Relaxed crystal structures

Ca2ZnS3 (Cc), relaxed in r2SCAN+rVV10:
{"group": "Cc", "cell": {"a": 5.717, "b": 15.841, "c": 5.679, "beta": 90.57}, "sites": [["Ca", "4a", 0, 0.0841, 0], ["Ca", "4a", -0.007, 0.2571, 0.4986], ["Zn", "4a", 0.0735, 0.4202, -0.0672], ["S", "4a", 0.4778, 0.4136, 0.0015], ["S", "4a", 0.4902, 0.2354, 0.501], ["S", "4a", 0.494, 0.0677, 0.0293]]}
